Relaxed point defects in BaTaNbSe4 (Pbcm)

Each is one defect in a periodic cell, named by the atoms that it adds and removes. Nearby atoms may have rearranged, and its site needn't be the most stable one. Unless it was free, the lattice is the bulk crystal's, which may come from another functional.

One interstitial Nb atom (Ba16Nb17Se64Ta16, charge -3), loosely relaxed in r2SCAN:
113
Lattice="0 0 -14.1515 12.292 0 -7.0758 0 -16.2736 0" pbc="T T T"
Se 12.28 -10.563 -21.212
Se 12.254 -5.742 -21.194
Nb 11.347 -12.236 -19.439
Se 9.281 -13.816 -19.323
Se 9.19 -10.588 -19.33
Ba 11.068 -8.171 -19.198
Se 6.152 -5.693 -17.678
Se 12.281 -5.638 -17.681
Ta 10.238 -3.988 -17.693
Se 6.219 -13.847 -17.613
Se 6.176 -10.571 -17.584
Ta 8.237 -12.15 -17.514
Nb 11.619 -12.399 -16.112
Ba 11.103 -16.21 -15.966
Ba 4.879 -0.016 -15.999
Nb 5.058 -12.266 -15.868
Ba 7.374 -8.22 -15.866
Se 3.128 -5.748 -15.934
Se 9.191 -5.535 -15.938
Nb 7.121 -3.99 -15.924
Se 9.136 -2.331 -15.941
Se 10.357 -8.507 -15.791
Se 9.242 -13.656 -15.711
Nb 9.763 -10.974 -15.22
Se 6.141 -5.688 -14.16
Se 12.277 -5.625 -14.17
Ta 4.087 -4.081 -14.162
Ta 10.233 -3.982 -14.177
Se 5.962 -14.01 -14.124
Ta 2.019 -12.227 -14.14
Se 6.035 -10.558 -14.121
Se 6.081 -2.382 -14.15
Ta 7.889 -12.309 -13.915
Ba 11.082 -8.146 -12.59
Ba 1.24 -0.04 -12.591
Ba 7.301 -16.229 -12.404
Se 3.127 -13.893 -12.411
Nb 5.072 -12.221 -12.367
Nb 11.229 -12.178 -12.352
Se 3.001 -10.59 -12.367
Se 9.091 -10.528 -12.41
Ba 4.928 -8.137 -12.383
Se 3.014 -5.691 -12.383
Se 9.185 -5.644 -12.428
Nb 1.02 -4.029 -12.395
Nb 7.167 -4.017 -12.396
Se 3.155 -2.44 -12.388
Se 9.281 -2.381 -12.373
Se 9.246 -13.864 -12.262
Se 0.141 -14.079 -10.781
Se 0.179 -10.624 -10.66
Se 12.265 -5.725 -10.675
Se 6.156 -13.863 -10.577
Se 12.259 -13.85 -10.622
Ta 2.119 -12.304 -10.637
Ta 8.173 -12.195 -10.57
Se 6.112 -10.569 -10.571
Se 12.26 -10.536 -10.625
Se 6.148 -5.715 -10.643
Ta 4.11 -4.067 -10.617
Ta 10.241 -4.061 -10.627
Se 0.01 -2.364 -10.638
Se 6.142 -2.421 -10.606
Se 12.282 -2.428 -10.598
Ba 11.038 -16.269 -8.887
Nb 11.239 -12.213 -8.853
Se 3.133 -5.687 -8.85
Se 9.28 -5.724 -8.868
Nb 1.037 -4.024 -8.854
Se 9.161 -2.458 -8.856
Se 3.064 -2.418 -8.857
Se 3.056 -13.921 -8.814
Se 9.12 -13.832 -8.783
Nb 5.131 -12.255 -8.796
Se 3.123 -10.649 -8.82
Se 9.241 -10.574 -8.783
Ba 1.202 -8.169 -8.824
Ba 7.313 -8.178 -8.839
Nb 7.167 -4.102 -8.846
Ba 5.03 -0.006 -8.811
Se 12.269 -13.863 -7.117
Se 0.077 -10.667 -7.094
Se 6.134 -5.724 -7.054
Ta 4.111 -4.058 -7.083
Ta 10.233 -4.079 -7.091
Se 12.259 -2.451 -7.134
Se 0.001 -2.354 -7.092
Se 6.156 -2.424 -7.081
Se 0.036 -13.942 -7.011
Se 6.176 -13.845 -6.999
Ta 2.09 -12.301 -7.048
Ta 8.211 -12.207 -6.989
Se 6.166 -10.567 -7.016
Ba 1.21 -16.255 -5.261
Ba 7.354 -16.214 -5.27
Se 3.001 -10.589 -5.306
Se 3.024 -5.686 -5.331
Se 9.189 -5.664 -5.291
Nb 1.027 -4.013 -5.319
Nb 7.176 -4.034 -5.305
Se 3.154 -2.418 -5.314
Se 9.286 -2.395 -5.348
Se 3.157 -13.866 -5.237
Nb 5.13 -12.193 -5.232
Ba 4.962 -8.155 -5.214
Se 6.099 -2.395 -3.572
Ta 2 -12.213 -3.545
Ta 4.091 -4.077 -3.545
Se 2.934 -13.866 -1.776
Se 3.064 -10.597 -1.764
Ba 1.092 -8.167 -1.767
Nb 1.003 -4.132 -1.782
Se 2.993 -2.478 -1.777

One interstitial Nb atom (Ba16Nb17Se64Ta16, charge -2, atomic moments summing to 0.8 μB), loosely relaxed in r2SCAN:
113
Lattice="0 0 -14.1515 12.292 0 -7.0758 0 -16.2736 0" pbc="T T T"
Se 12.279 -10.554 -21.202
Se 12.254 -5.742 -21.188
Nb 11.307 -12.216 -19.442
Se 9.268 -13.812 -19.347
Se 9.169 -10.575 -19.346
Ba 11.069 -8.161 -19.192
Se 6.149 -5.689 -17.686
Se 12.28 -5.636 -17.678
Ta 10.237 -3.986 -17.694
Se 6.201 -13.854 -17.62
Ta 8.204 -12.16 -17.552
Se 6.161 -10.564 -17.594
Nb 11.655 -12.419 -15.994
Ba 4.879 -0.034 -15.995
Ba 11.1 -16.23 -15.94
Nb 5.062 -12.262 -15.879
Se 3.064 -10.596 -15.906
Ba 7.351 -8.176 -15.892
Se 3.127 -5.75 -15.933
Se 9.189 -5.53 -15.94
Nb 7.117 -3.99 -15.927
Se 9.131 -2.332 -15.941
Se 10.345 -8.488 -15.784
Se 9.237 -13.667 -15.745
Nb 9.717 -10.946 -15.308
Se 6.137 -5.686 -14.16
Se 12.276 -5.625 -14.168
Ta 4.082 -4.08 -14.163
Ta 10.233 -3.981 -14.176
Se 5.959 -14.007 -14.129
Ta 2.019 -12.222 -14.129
Se 6.054 -10.565 -14.127
Se 6.079 -2.384 -14.149
Ta 7.907 -12.329 -13.927
Ba 11.078 -8.135 -12.587
Ba 1.228 -0.041 -12.553
Se 9.126 -10.555 -12.452
Ba 7.295 -16.246 -12.402
Se 3.122 -13.888 -12.401
Nb 5.078 -12.223 -12.365
Nb 11.258 -12.201 -12.381
Se 3.001 -10.587 -12.358
Ba 4.931 -8.127 -12.39
Se 3.012 -5.69 -12.382
Se 9.181 -5.645 -12.431
Nb 1.02 -4.026 -12.391
Nb 7.166 -4.017 -12.396
Se 3.154 -2.436 -12.389
Se 9.281 -2.382 -12.373
Se 9.262 -13.883 -12.286
Se 0.108 -14.039 -10.761
Se 12.262 -5.728 -10.671
Se 6.165 -13.86 -10.584
Se 12.266 -13.846 -10.607
Ta 2.119 -12.298 -10.626
Ta 8.186 -12.198 -10.595
Se 0.158 -10.647 -10.624
Se 6.128 -10.569 -10.583
Se 12.264 -10.551 -10.631
Se 6.146 -5.715 -10.644
Ta 4.109 -4.066 -10.619
Ta 10.237 -4.064 -10.627
Se 0.009 -2.364 -10.631
Se 6.141 -2.423 -10.606
Se 12.275 -2.436 -10.59
Se 3.134 -5.687 -8.853
Se 9.281 -5.724 -8.866
Se 9.16 -2.459 -8.858
Se 3.063 -2.42 -8.857
Ba 11.038 -0.004 -8.871
Se 3.064 -13.915 -8.815
Se 9.125 -13.827 -8.797
Nb 5.139 -12.251 -8.803
Nb 11.241 -12.21 -8.843
Se 3.129 -10.643 -8.818
Se 9.243 -10.57 -8.806
Ba 1.203 -8.153 -8.828
Ba 7.312 -8.165 -8.836
Nb 7.168 -4.102 -8.848
Nb 1.036 -4.024 -8.85
Ba 5.029 -0.014 -8.815
Se 12.265 -13.855 -7.096
Se 0.106 -10.655 -7.075
Se 6.137 -5.721 -7.057
Ta 4.111 -4.061 -7.085
Ta 10.235 -4.077 -7.091
Se 0.005 -2.355 -7.083
Se 6.155 -2.425 -7.085
Se 12.264 -2.448 -7.127
Se 0.081 -13.981 -6.974
Se 6.179 -13.845 -7.01
Ta 2.103 -12.297 -7.036
Ta 8.206 -12.199 -7.006
Se 6.163 -10.564 -7.027
Ba 7.345 -16.229 -5.276
Se 3.012 -10.59 -5.292
Se 3.02 -5.688 -5.333
Se 9.189 -5.662 -5.291
Nb 1.026 -4.016 -5.315
Nb 7.177 -4.032 -5.309
Se 3.158 -2.426 -5.317
Se 9.288 -2.393 -5.35
Se 3.165 -13.868 -5.23
Nb 5.137 -12.193 -5.24
Ba 4.957 -8.14 -5.236
Ba 1.23 -0.01 -5.209
Se 6.096 -2.397 -3.575
Ta 2.01 -12.216 -3.536
Ta 4.088 -4.08 -3.545
Se 2.937 -13.865 -1.763
Ba 1.088 -8.161 -1.769
Nb 1.002 -4.135 -1.777
Se 2.987 -2.48 -1.78

One interstitial Se atom (Ba16Nb16Se65Ta16, charge -2), relaxed in r2SCAN:
113
Lattice="0 0 -14.1515 12.292 0 -7.0758 0 -16.2736 0" pbc="T T T"
Se 12.28 -10.559 -21.218
Se 9.226 -13.823 -19.458
Nb 11.24 -12.194 -19.465
Ba 11.063 -8.127 -19.466
Se 9.312 -2.424 -19.469
Se 12.258 -13.857 -17.662
Ta 8.167 -12.192 -17.69
Se 12.279 -10.558 -17.708
Se 6.139 -10.55 -17.673
Ta 10.267 -4.084 -17.699
Se 6.157 -2.433 -17.663
Se 12.285 -2.419 -17.638
Se 9.263 -10.532 -15.963
Se 9.312 -5.771 -15.965
Se 9.13 -13.792 -15.885
Nb 5.099 -12.219 -15.92
Nb 11.258 -12.179 -15.92
Se 3.117 -10.563 -15.886
Ba 7.323 -8.161 -15.893
Se 3.183 -5.746 -15.916
Nb 7.198 -4.13 -15.918
Se 9.217 -2.505 -15.895
Ba 4.964 -0.011 -15.825
Ba 11.072 -16.257 -15.605
Ta 2.012 -12.211 -14.161
Ta 8.144 -12.078 -14.171
Se 6.076 -10.516 -14.164
Se 6.103 -5.764 -14.182
Ta 10.269 -4.184 -14.153
Ta 4.11 -4.07 -14.156
Se 6.164 -13.812 -14.124
Se 0.006 -5.72 -14.123
Se 6.181 -2.462 -14.141
Ba 1.059 -16.263 -12.392
Se 3.076 -13.84 -12.384
Se 9.172 -13.58 -12.383
Nb 5.071 -12.16 -12.39
Nb 11.233 -12.041 -12.389
Se 2.95 -10.562 -12.386
Se 9.082 -10.4 -12.383
Ba 4.899 -8.107 -12.39
Ba 11.173 -8.107 -12.39
Se 9.148 -5.834 -12.395
Se 3.01 -5.667 -12.394
Nb 7.136 -4.183 -12.389
Nb 1.021 -4.018 -12.391
Se 9.22 -2.669 -12.393
Se 3.143 -2.395 -12.393
Ba 7.587 0 -12.387
Se 10.644 -0.02 -12.385
Se 6.162 -13.813 -10.651
Se 0.007 -5.721 -10.661
Ta 2.012 -12.211 -10.614
Ta 8.143 -12.08 -10.601
Se 6.073 -10.516 -10.609
Se 6.103 -5.765 -10.602
Ta 10.269 -4.184 -10.629
Ta 4.109 -4.072 -10.626
Se 6.179 -2.463 -10.638
Ba 11.077 -16.257 -9.173
Se 9.129 -13.794 -8.882
Nb 5.098 -12.22 -8.856
Nb 11.256 -12.179 -8.857
Se 3.118 -10.562 -8.882
Ba 1.205 -8.153 -8.92
Ba 7.32 -8.161 -8.885
Se 3.184 -5.749 -8.869
Nb 1.064 -4.149 -8.863
Nb 7.198 -4.13 -8.86
Se 9.217 -2.505 -8.894
Ba 4.963 -0.009 -8.948
Se 2.977 -13.838 -8.82
Se 9.262 -10.533 -8.802
Se 9.311 -5.772 -8.822
Se 3.048 -2.47 -8.837
Se 6.127 -13.85 -7.076
Se 12.256 -13.857 -7.112
Ta 8.166 -12.194 -7.082
Ta 2.047 -12.119 -7.09
Se 6.14 -10.551 -7.099
Se 0.009 -10.475 -7.115
Se 0.044 -5.792 -7.102
Se 6.181 -5.729 -7.072
Ta 4.138 -4.11 -7.091
Ta 10.267 -4.084 -7.084
Se 0.032 -2.547 -7.087
Se 6.158 -2.433 -7.119
Se 12.284 -2.417 -7.146
Se 0.024 -13.72 -7.02
Se 3.086 -13.736 -5.308
Nb 5.111 -12.151 -5.312
Se 9.125 -10.562 -5.309
Se 3.013 -10.487 -5.31
Ba 5.027 -8.124 -5.312
Se 3.082 -5.746 -5.318
Se 9.182 -5.685 -5.318
Nb 1.064 -4.138 -5.314
Nb 7.192 -4.041 -5.313
Se 3.176 -2.502 -5.317
Ba 1.318 -0.02 -5.326
Ba 7.324 0.001 -5.315
Se 0.024 -13.719 -3.603
Se 6.182 -5.729 -3.559
Se 6.13 -13.849 -3.546
Ta 2.046 -12.119 -3.534
Se 0.006 -10.474 -3.506
Se 0.045 -5.792 -3.531
Ta 4.138 -4.11 -3.539
Se 0.03 -2.546 -3.547
Se 2.979 -13.837 -1.8
Nb 1.061 -4.147 -1.766
Se 3.047 -2.472 -1.798
Ba 1.205 -8.152 -1.708

Ba in place of one Ta atom (Ba17Nb16Se64Ta15, charge +1), relaxed in r2SCAN:
112
Lattice="0 0 -14.1515 12.292 0 -7.0758 0 -16.2736 0" pbc="T T T"
Se 9.327 -2.422 -19.46
Se 9.177 -13.827 -19.426
Nb 11.114 -12.17 -19.42
Ba 11.059 -8.094 -19.393
Se 12.28 -13.838 -17.7
Ta 8.168 -12.212 -17.682
Se 12.288 -10.587 -17.676
Se 6.174 -5.701 -17.695
Ta 10.278 -4.064 -17.686
Se 6.171 -2.428 -17.687
Nb 5.236 -12.213 -16.126
Se 9.121 -13.856 -15.888
Nb 11.248 -12.237 -15.92
Se 9.239 -10.598 -15.892
Ba 7.325 -8.137 -15.887
Se 3.174 -5.714 -15.92
Se 9.318 -5.717 -15.923
Nb 7.205 -4.091 -15.917
Se 9.204 -2.452 -15.919
Ba 5.034 -0.057 -15.931
Ba 11.114 -0.027 -15.927
Se 6.058 -13.806 -14.151
Ba 2.114 -12.208 -14.225
Se 6.061 -10.598 -14.167
Se 12.255 -10.551 -14.161
Se 6.169 -2.435 -14.152
Se 12.254 -13.857 -14.121
Ta 8.138 -12.206 -14.139
Se 0.015 -5.713 -14.126
Se 6.166 -5.7 -14.143
Ta 4.124 -4.066 -14.148
Ta 10.276 -4.068 -14.148
Ba 7.321 -16.263 -12.41
Ba 1.198 -16.239 -12.426
Se 9.248 -13.819 -12.388
Nb 11.248 -12.171 -12.368
Se 9.127 -10.55 -12.395
Ba 5.011 -8.095 -12.368
Se 3.054 -5.683 -12.385
Se 9.203 -5.688 -12.386
Nb 1.055 -4.035 -12.383
Nb 7.207 -4.045 -12.378
Se 3.169 -2.415 -12.384
Se 9.318 -2.417 -12.379
Ba 11.124 -8.111 -12.345
Nb 5.18 -12.184 -12.217
Se 3.271 -13.962 -12.026
Se 3.122 -10.485 -12.026
Se 6.223 -13.869 -10.554
Ta 8.182 -12.2 -10.609
Se 0.023 -5.7 -10.623
Se 6.165 -5.707 -10.621
Ta 4.125 -4.065 -10.615
Ta 10.276 -4.074 -10.613
Se 0.023 -2.417 -10.608
Se 6.17 -2.43 -10.607
Se 6.201 -10.524 -10.537
Ta 2.068 -12.223 -10.436
Se 9.052 -13.891 -8.855
Se 9.171 -10.567 -8.864
Ba 1.212 -8.14 -8.868
Ba 4.936 -0.036 -8.898
Ba 11.065 -0.044 -8.904
Nb 5.126 -12.229 -8.829
Nb 11.078 -12.25 -8.839
Ba 7.324 -8.085 -8.79
Se 3.168 -5.712 -8.849
Se 9.324 -5.716 -8.845
Nb 1.048 -4.092 -8.84
Nb 7.196 -4.102 -8.841
Se 3.042 -2.457 -8.848
Se 9.19 -2.467 -8.846
Se 3.005 -13.873 -8.734
Se 3.125 -10.584 -8.745
Se 6.147 -13.858 -7.075
Ta 2.004 -12.203 -7.079
Ta 8.164 -12.204 -7.081
Se 6.148 -10.546 -7.088
Se 11.957 -10.462 -7.097
Se 0.016 -5.716 -7.064
Se 6.147 -5.702 -7.052
Ta 4.115 -4.067 -7.075
Ta 10.276 -4.069 -7.073
Se 0.019 -2.42 -7.08
Se 6.148 -2.431 -7.105
Se 11.958 -13.959 -7.033
Se 3.147 -13.84 -5.453
Se 3.024 -10.516 -5.46
Ba 7.343 -0.051 -5.382
Ba 1.214 -16.269 -5.264
Nb 5.13 -12.176 -5.332
Se 9.071 -10.542 -5.285
Ba 4.946 -8.084 -5.255
Se 3.043 -5.676 -5.307
Se 9.188 -5.67 -5.308
Nb 1.048 -4.044 -5.302
Nb 7.196 -4.033 -5.31
Se 3.168 -2.422 -5.306
Ta 2.126 -12.186 -3.787
Se 6.21 -13.899 -3.636
Se 6.246 -10.521 -3.619
Se 0.03 -13.797 -3.513
Se 0.014 -10.596 -3.488
Se 0.028 -5.719 -3.534
Ta 4.128 -4.067 -3.535
Se 0.021 -2.439 -3.524
Se 3.171 -13.961 -2.211
Se 3.32 -10.402 -2.19
Nb 1.058 -4.098 -1.757
Se 3.057 -2.45 -1.769
Ba 1.212 -8.164 -1.699
Se 0.014 -2.421 -0.019

Ba in place of one Ta atom (Ba17Nb16Se64Ta15, charge -1, atomic moments summing to 1.4 μB), loosely relaxed in r2SCAN:
112
Lattice="0 0 -14.1515 12.292 0 -7.0758 0 -16.2736 0" pbc="T T T"
Se 9.324 -2.417 -19.46
Se 9.18 -13.834 -19.432
Nb 11.104 -12.166 -19.441
Ba 11.062 -8.112 -19.382
Se 12.284 -13.829 -17.705
Ta 8.179 -12.214 -17.688
Se 6.175 -5.706 -17.696
Ta 10.281 -4.063 -17.687
Se 6.17 -2.425 -17.682
Nb 5.195 -12.223 -16.072
Se 9.124 -13.864 -15.896
Nb 11.242 -12.239 -15.915
Se 9.245 -10.591 -15.904
Ba 7.316 -8.169 -15.889
Se 3.173 -5.72 -15.919
Se 9.318 -5.72 -15.924
Nb 7.208 -4.09 -15.918
Se 9.208 -2.448 -15.92
Ba 5.036 -0.019 -15.917
Ba 11.12 -0.005 -15.933
Ba 2.086 -12.208 -14.208
Se 6.092 -10.589 -14.162
Se 12.256 -10.545 -14.168
Ta 4.128 -4.067 -14.151
Se 6.172 -2.433 -14.153
Se 12.255 -13.864 -14.125
Se 6.09 -13.82 -14.143
Ta 8.15 -12.205 -14.147
Se 0.018 -5.714 -14.127
Se 6.169 -5.704 -14.147
Ta 10.28 -4.067 -14.15
Ba 1.2 -16.215 -12.435
Ba 7.315 -16.236 -12.412
Se 9.249 -13.822 -12.387
Nb 11.241 -12.17 -12.382
Se 9.126 -10.543 -12.398
Ba 5.018 -8.128 -12.385
Ba 11.124 -8.132 -12.356
Se 3.06 -5.686 -12.388
Se 9.209 -5.689 -12.387
Nb 1.059 -4.035 -12.386
Nb 7.208 -4.046 -12.38
Se 3.172 -2.413 -12.387
Se 9.318 -2.414 -12.38
Nb 5.176 -12.184 -12.25
Se 3.274 -13.992 -12.038
Se 3.109 -10.451 -12.025
Se 6.216 -13.858 -10.564
Ta 8.183 -12.198 -10.612
Se 0.001 -10.598 -10.602
Se 0.028 -5.699 -10.624
Se 6.166 -5.712 -10.625
Ta 4.129 -4.065 -10.618
Ta 10.281 -4.073 -10.615
Se 0.027 -2.413 -10.611
Se 6.174 -2.429 -10.608
Se 6.19 -10.531 -10.546
Ta 2.089 -12.224 -10.444
Se 9.057 -13.885 -8.854
Se 9.179 -10.571 -8.862
Ba 1.219 -8.163 -8.882
Se 3.169 -5.713 -8.85
Ba 4.944 -0.009 -8.911
Ba 11.066 -0.022 -8.92
Nb 5.122 -12.23 -8.82
Nb 11.096 -12.244 -8.845
Ba 7.324 -8.113 -8.799
Se 9.324 -5.718 -8.846
Nb 1.052 -4.088 -8.841
Nb 7.196 -4.104 -8.841
Se 3.052 -2.453 -8.848
Se 9.194 -2.466 -8.847
Se 3.001 -13.878 -8.733
Se 3.129 -10.583 -8.742
Se 6.143 -13.863 -7.071
Ta 2.004 -12.203 -7.082
Ta 8.158 -12.204 -7.076
Se 6.145 -10.543 -7.087
Se 11.957 -10.414 -7.101
Se 0.02 -5.719 -7.069
Se 6.15 -5.71 -7.05
Ta 4.121 -4.068 -7.076
Ta 10.28 -4.067 -7.075
Se 0.023 -2.413 -7.079
Se 6.152 -2.425 -7.105
Se 11.953 -13.999 -7.039
Se 3.136 -13.827 -5.43
Se 3.008 -10.525 -5.438
Ba 7.329 -0.023 -5.362
Ba 1.226 -16.243 -5.255
Nb 5.127 -12.176 -5.341
Se 9.063 -10.53 -5.289
Se 3.052 -5.682 -5.308
Se 9.193 -5.67 -5.309
Nb 1.053 -4.046 -5.306
Nb 7.196 -4.033 -5.309
Se 3.171 -2.421 -5.306
Ba 4.945 -8.124 -5.238
Ta 2.11 -12.183 -3.733
Se 6.193 -13.884 -3.615
Se 6.227 -10.544 -3.594
Se 0.011 -13.799 -3.535
Se 0.001 -10.587 -3.507
Se 0.03 -5.721 -3.538
Ta 4.131 -4.068 -3.533
Se 0.029 -2.436 -3.526
Se 3.128 -13.994 -2.174
Se 3.299 -10.381 -2.148
Nb 1.061 -4.098 -1.76
Se 3.063 -2.447 -1.77
Ba 1.204 -8.19 -1.706
Se 0.018 -2.418 -0.024

Ba in place of one Ta atom (Ba17Nb16Se64Ta15, charge -3), relaxed in r2SCAN:
112
Lattice="0 0 -14.1515 12.292 0 -7.0758 0 -16.2736 0" pbc="T T T"
Se 9.316 -2.416 -19.461
Se 9.193 -13.836 -19.436
Nb 11.116 -12.159 -19.446
Ba 11.055 -8.154 -19.372
Se 12.265 -13.832 -17.704
Ta 8.178 -12.219 -17.693
Se 12.28 -10.597 -17.676
Se 6.169 -5.709 -17.698
Ta 10.277 -4.062 -17.688
Se 6.161 -2.42 -17.681
Nb 5.167 -12.227 -16.05
Ba 5.015 -16.256 -15.914
Ba 11.126 -16.253 -15.937
Se 9.116 -13.874 -15.897
Nb 11.23 -12.242 -15.917
Se 9.242 -10.587 -15.91
Ba 7.307 -8.196 -15.897
Se 3.163 -5.724 -15.918
Se 9.31 -5.723 -15.925
Nb 7.203 -4.088 -15.921
Se 9.209 -2.446 -15.92
Ba 2.073 -12.191 -14.155
Ta 8.146 -12.204 -14.153
Se 6.091 -10.594 -14.16
Se 12.256 -10.546 -14.176
Se 6.167 -5.703 -14.151
Ta 4.124 -4.067 -14.152
Ta 10.279 -4.068 -14.152
Se 6.168 -2.429 -14.157
Se 12.248 -13.867 -14.129
Se 6.088 -13.813 -14.139
Se 0.012 -5.719 -14.126
Ba 1.188 -16.177 -12.443
Ba 7.311 -16.213 -12.412
Se 9.243 -13.822 -12.39
Nb 11.23 -12.167 -12.389
Se 9.114 -10.536 -12.402
Ba 5.021 -8.151 -12.393
Ba 11.125 -8.158 -12.378
Se 3.061 -5.687 -12.388
Se 9.208 -5.69 -12.389
Nb 1.055 -4.035 -12.39
Nb 7.205 -4.046 -12.382
Se 3.164 -2.41 -12.39
Se 9.313 -2.412 -12.383
Nb 5.163 -12.18 -12.254
Se 3.275 -14.008 -12.043
Se 3.098 -10.408 -12.007
Se 6.211 -13.852 -10.569
Se 12.28 -13.811 -10.629
Ta 8.176 -12.195 -10.61
Se 12.263 -10.572 -10.602
Se 0.026 -5.699 -10.628
Se 6.163 -5.714 -10.625
Ta 4.126 -4.063 -10.62
Ta 10.277 -4.073 -10.616
Se 0.023 -2.411 -10.615
Se 6.171 -2.426 -10.608
Ta 2.059 -12.22 -10.454
Se 6.178 -10.534 -10.544
Ba 4.937 -16.256 -8.915
Ba 11.062 -16.254 -8.927
Se 9.059 -13.878 -8.856
Nb 11.12 -12.248 -8.864
Se 9.188 -10.58 -8.86
Ba 1.231 -8.2 -8.912
Se 3.162 -5.71 -8.852
Nb 5.109 -12.238 -8.821
Ba 7.327 -8.144 -8.793
Se 9.315 -5.718 -8.847
Nb 1.048 -4.085 -8.844
Nb 7.192 -4.101 -8.841
Se 3.052 -2.45 -8.849
Se 9.196 -2.462 -8.848
Se 2.983 -13.883 -8.741
Se 3.124 -10.59 -8.739
Se 6.133 -13.865 -7.068
Ta 2.009 -12.209 -7.077
Ta 8.152 -12.208 -7.075
Se 6.135 -10.552 -7.086
Se 11.965 -10.395 -7.108
Se 0.02 -5.724 -7.077
Ta 4.119 -4.066 -7.076
Ta 10.276 -4.067 -7.076
Se 0.02 -2.411 -7.08
Se 6.149 -2.42 -7.104
Se 11.974 -14.003 -7.045
Se 6.147 -5.714 -7.05
Ba 7.327 -16.266 -5.359
Se 3.121 -13.821 -5.401
Se 2.986 -10.538 -5.411
Ba 1.222 -16.21 -5.251
Nb 5.114 -12.179 -5.337
Se 9.056 -10.534 -5.293
Se 3.052 -5.685 -5.31
Se 9.194 -5.672 -5.31
Nb 1.047 -4.051 -5.308
Nb 7.192 -4.033 -5.309
Se 3.161 -2.422 -5.305
Ba 4.932 -8.16 -5.236
Ta 2.052 -12.188 -3.697
Se 6.18 -13.878 -3.604
Se 6.215 -10.562 -3.584
Se 0.022 -5.726 -3.542
Ta 4.125 -4.07 -3.533
Se 0.026 -2.437 -3.527
Se 3.096 -13.991 -2.13
Se 3.283 -10.383 -2.114
Nb 1.054 -4.1 -1.762
Se 3.06 -2.448 -1.771
Ba 1.184 -8.226 -1.712
Se 0.013 -2.416 -0.028

Ba in place of one Ta atom (Ba17Nb16Se64Ta15, charge -2, atomic moments summing to 0.7 μB), loosely relaxed in r2SCAN:
112
Lattice="0 0 -14.1515 12.292 0 -7.0758 0 -16.2736 0" pbc="T T T"
Se 9.318 -2.416 -19.462
Nb 11.107 -12.162 -19.439
Ba 11.055 -8.134 -19.384
Se 12.271 -13.835 -17.707
Ta 8.172 -12.216 -17.694
Se 12.283 -10.594 -17.678
Se 6.17 -5.708 -17.699
Ta 10.277 -4.061 -17.689
Se 6.163 -2.422 -17.682
Nb 5.178 -12.227 -16.064
Ba 11.12 -16.266 -15.931
Se 9.114 -13.865 -15.898
Nb 11.235 -12.241 -15.922
Se 9.237 -10.594 -15.908
Ba 7.309 -8.18 -15.896
Se 3.166 -5.724 -15.919
Se 9.313 -5.721 -15.926
Nb 7.203 -4.089 -15.921
Se 9.207 -2.447 -15.921
Ba 5.018 0 -15.921
Ba 2.07 -12.199 -14.178
Ta 8.141 -12.204 -14.15
Se 6.083 -10.594 -14.163
Se 12.253 -10.551 -14.173
Ta 4.124 -4.068 -14.153
Ta 10.278 -4.067 -14.152
Se 6.168 -2.43 -14.157
Se 12.249 -13.861 -14.127
Se 6.082 -13.816 -14.141
Se 0.013 -5.717 -14.127
Se 6.166 -5.704 -14.149
Ba 1.193 -16.193 -12.448
Ba 7.313 -16.227 -12.41
Se 9.239 -13.82 -12.39
Nb 11.23 -12.168 -12.383
Se 9.113 -10.539 -12.401
Ba 5.017 -8.138 -12.385
Ba 11.121 -8.147 -12.373
Se 3.059 -5.686 -12.388
Se 9.207 -5.689 -12.389
Nb 1.055 -4.034 -12.389
Nb 7.205 -4.046 -12.382
Se 3.166 -2.411 -12.39
Se 9.314 -2.413 -12.382
Nb 5.174 -12.182 -12.247
Se 3.277 -13.996 -12.029
Se 3.106 -10.435 -12.006
Se 6.215 -13.855 -10.564
Se 12.282 -13.816 -10.627
Ta 8.176 -12.195 -10.608
Se 12.267 -10.57 -10.6
Se 0.025 -5.699 -10.628
Se 6.163 -5.713 -10.626
Ta 4.127 -4.064 -10.62
Ta 10.277 -4.073 -10.616
Se 0.024 -2.41 -10.614
Se 6.172 -2.427 -10.609
Se 6.185 -10.531 -10.542
Ta 2.063 -12.222 -10.438
Ba 4.94 -16.269 -8.912
Ba 11.06 -16.267 -8.926
Se 9.059 -13.877 -8.855
Nb 11.117 -12.247 -8.872
Se 9.187 -10.577 -8.862
Ba 1.223 -8.18 -8.893
Se 3.164 -5.711 -8.852
Nb 5.113 -12.233 -8.822
Ba 7.328 -8.13 -8.795
Se 9.318 -5.719 -8.847
Nb 1.048 -4.086 -8.844
Nb 7.193 -4.102 -8.842
Se 3.051 -2.452 -8.85
Se 9.195 -2.464 -8.849
Se 2.991 -13.88 -8.73
Se 3.123 -10.588 -8.734
Se 6.133 -13.861 -7.067
Ta 2.008 -12.206 -7.072
Ta 8.152 -12.204 -7.077
Se 6.134 -10.548 -7.084
Se 11.953 -10.41 -7.108
Se 0.019 -5.721 -7.074
Se 6.147 -5.713 -7.05
Ta 4.118 -4.067 -7.076
Ta 10.277 -4.067 -7.076
Se 0.021 -2.412 -7.08
Se 6.148 -2.423 -7.106
Se 11.959 -13.994 -7.042
Se 3.122 -13.822 -5.403
Se 2.988 -10.533 -5.411
Ba 7.322 -0.009 -5.364
Ba 1.221 -16.223 -5.252
Se 9.18 -13.833 -5.284
Nb 5.113 -12.175 -5.331
Se 9.054 -10.532 -5.292
Se 3.05 -5.683 -5.311
Se 9.192 -5.67 -5.31
Nb 1.048 -4.049 -5.307
Nb 7.192 -4.033 -5.31
Se 3.163 -2.422 -5.306
Ba 4.932 -8.144 -5.237
Ta 2.051 -12.188 -3.704
Se 6.183 -13.883 -3.611
Se 6.217 -10.551 -3.588
Se 0.024 -5.725 -3.542
Ta 4.126 -4.071 -3.534
Se 0.025 -2.437 -3.526
Se 3.107 -13.989 -2.144
Se 3.286 -10.39 -2.125
Nb 1.056 -4.101 -1.762
Se 3.059 -2.449 -1.771
Ba 1.188 -8.214 -1.713
Se 0.014 -2.417 -0.029
